Relaxed surfaces of Pt2Al (Pnma)

Miller indices refer to the conventional cell with roughly a = 5.4 Å, b = 4.1 Å, c = 7.9 Å. A slab's termination, or an adsorbate's site, needn't be the most stable one. Unless it was free, the lattice is the bulk crystal's, which may come from another functional.

A (210) slab (20 Al and 40 Pt atoms), relaxed in r2SCAN:
60
Lattice="7.9394 0 0 0 9.779 0 0 0 23.9598" pbc="T T F"
Pt 1.641 0.305 7.217
Al 0.736 2.639 7.242
Pt 2.329 5.194 7.217
Al 3.233 7.528 7.242
Pt 3.346 2.525 7.442
Pt 0.624 7.415 7.442
Pt 7.437 4.83 7.632
Pt 4.472 9.719 7.632
Al 4.861 4.671 7.694
Al 7.048 9.561 7.694
Pt 6.192 2.273 7.753
Pt 5.717 7.163 7.753
Pt 1.689 3.674 9.396
Pt 2.281 8.564 9.396
Al 3.186 1.15 9.491
Al 0.784 6.039 9.491
Pt 0.516 1.104 9.593
Pt 3.454 5.993 9.593
Al 7.128 3.295 9.895
Pt 4.542 3.375 9.942
Al 4.781 8.185 9.895
Pt 7.367 8.264 9.942
Pt 5.669 0.798 10.094
Pt 6.24 5.687 10.094
Pt 2.288 2.175 11.604
Pt 1.682 7.064 11.604
Al 3.149 4.596 11.721
Al 0.82 9.485 11.721
Pt 0.536 4.491 11.821
Pt 3.433 9.38 11.821
Pt 7.403 1.9 12.139
Pt 4.506 6.79 12.139
Al 4.79 1.795 12.238
Al 7.119 6.684 12.238
Pt 5.652 4.216 12.355
Pt 6.257 9.105 12.355
Pt 1.699 0.703 13.866
Pt 2.271 5.593 13.866
Pt 3.397 3.016 14.018
Pt 0.572 7.906 14.018
Al 0.812 3.095 14.064
Al 3.158 7.985 14.064
Pt 4.485 0.397 14.367
Pt 7.424 5.287 14.367
Al 7.156 0.351 14.469
Al 4.753 5.241 14.469
Pt 6.25 2.716 14.564
Pt 5.659 7.606 14.564
Pt 1.747 4.117 16.207
Pt 2.223 9.007 16.207
Pt 0.503 1.561 16.328
Al 3.078 1.72 16.265
Pt 3.467 6.45 16.328
Al 0.891 6.609 16.265
Pt 4.594 3.866 16.518
Pt 7.315 8.755 16.518
Pt 5.611 1.197 16.743
Al 7.203 3.752 16.718
Pt 6.298 6.086 16.743
Al 4.706 8.641 16.718

A (013) slab (20 Al and 40 Pt atoms), relaxed in r2SCAN:
60
Lattice="5.4185 0 0 0 14.5649 0 0 0 23.6386" pbc="T T F"
Al 1.017 2.097 7.338
Pt 0.325 6.948 7.306
Al 1.692 9.38 7.338
Pt 2.384 14.231 7.306
Pt 1.844 4.612 7.354
Pt 0.865 11.894 7.354
Pt 3.639 2.315 7.536
Al 4.392 4.81 7.469
Pt 3.024 7.215 7.506
Pt 4.488 9.597 7.536
Al 3.735 12.092 7.469
Pt 5.104 14.498 7.506
Pt 0.209 3.485 9.354
Al 1.711 6.073 9.409
Pt 2.5 10.767 9.354
Al 0.998 13.356 9.409
Pt 1.922 1.211 9.61
Pt 0.788 8.493 9.61
Al 4.492 1.271 9.656
Al 3.636 8.554 9.656
Pt 4.542 6.145 9.754
Pt 3.585 13.428 9.754
Pt 2.934 3.849 9.851
Pt 5.194 11.131 9.851
Pt 0.232 0.072 11.526
Pt 2.477 7.355 11.526
Al 1.679 2.608 11.706
Pt 0.906 5.029 11.713
Al 1.03 9.891 11.706
Pt 1.804 12.311 11.713
Pt 4.513 2.711 11.926
Al 3.74 5.132 11.933
Pt 3.615 9.994 11.926
Al 4.388 12.414 11.933
Pt 2.941 0.385 12.113
Pt 5.187 7.668 12.113
Pt 2.485 3.892 13.788
Pt 0.225 11.174 13.788
Pt 0.876 1.595 13.884
Pt 1.833 8.877 13.884
Al 0.927 6.469 13.982
Pt 3.497 6.53 14.029
Al 1.783 13.751 13.982
Pt 4.631 13.812 14.029
Al 3.708 1.667 14.229
Al 4.42 8.949 14.229
Pt 5.21 4.255 14.284
Pt 2.918 11.538 14.284
Pt 2.394 0.525 16.132
Pt 1.779 5.425 16.103
Pt 0.315 7.807 16.132
Pt 0.93 12.708 16.103
Al 1.026 2.93 16.17
Al 1.683 10.213 16.17
Pt 5.093 0.792 16.332
Pt 3.574 3.128 16.284
Al 4.401 5.643 16.3
Pt 3.034 8.075 16.332
Pt 4.554 10.411 16.284
Al 3.727 12.925 16.3

A (001) slab (8 Al and 16 Pt atoms), relaxed in r2SCAN:
24
Lattice="4.0703 0 0 0 5.4185 0 0 0 29.0122" pbc="T T F"
Pt 1.018 0.878 7.353
Al 1.018 3.769 7.511
Pt 3.053 2.461 8.204
Pt 3.053 5.099 8.712
Al 1.018 0.963 9.778
Pt 1.018 3.594 10.06
Pt 3.053 1.853 11.066
Al 3.053 4.455 11.302
Pt 1.018 0.252 12.233
Pt 1.018 2.944 12.855
Al 3.053 1.683 13.684
Pt 3.053 4.554 13.939
Pt 1.018 0.865 15.073
Al 1.018 3.735 15.329
Pt 3.053 2.475 16.157
Pt 3.053 5.167 16.78
Al 1.018 0.963 17.711
Pt 1.018 3.565 17.946
Pt 3.053 1.824 18.953
Al 3.053 4.456 19.234
Pt 1.018 0.319 20.3
Pt 1.018 2.958 20.809
Al 3.053 1.649 21.502
Pt 3.053 4.54 21.66

A (012) slab (16 Al and 32 Pt atoms), relaxed in r2SCAN:
48
Lattice="5.4185 0 0 0 11.3711 0 0 0 25.346" pbc="T T F"
Al 1.848 8.688 7.386
Pt 4.527 8.873 7.567
Pt 0.427 6.379 7.706
Pt 3.114 6.543 7.847
Pt 1.888 4.083 8.159
Al 4.492 4.293 8.223
Al 1.111 1.721 8.532
Pt 3.72 1.883 8.686
Pt 2.619 10.604 8.803
Pt 5.332 11.033 9.102
Pt 0.859 8.358 9.676
Al 3.629 8.433 9.761
Al 1.75 5.915 9.941
Pt 0.243 3.372 10.347
Pt 4.564 6.059 10.252
Pt 2.966 3.784 10.751
Pt 1.899 1.111 10.902
Al 4.469 1.256 11.01
Al 1.035 10.162 11.344
Pt 3.655 10.266 11.579
Pt 2.485 7.6 11.803
Pt 5.196 8.015 12.244
Pt 0.899 5.347 12.369
Al 3.734 5.514 12.583
Al 1.684 2.944 12.763
Pt 4.519 3.11 12.977
Pt 0.222 0.442 13.102
Pt 2.934 0.857 13.543
Pt 1.763 9.562 13.767
Al 4.384 9.666 14.002
Al 0.949 7.202 14.336
Pt 3.519 7.346 14.444
Pt 2.453 4.673 14.595
Pt 5.176 5.086 14.999
Pt 0.855 2.399 15.094
Al 3.669 2.542 15.405
Al 1.79 0.025 15.585
Pt 4.559 0.099 15.67
Pt 0.086 8.796 16.244
Pt 2.8 9.224 16.543
Pt 1.698 6.574 16.66
Al 4.307 6.736 16.814
Al 0.926 4.164 17.123
Pt 3.53 4.374 17.187
Pt 2.305 1.914 17.499
Pt 4.991 2.079 17.64
Pt 0.892 10.955 17.779
Al 3.571 11.14 17.96
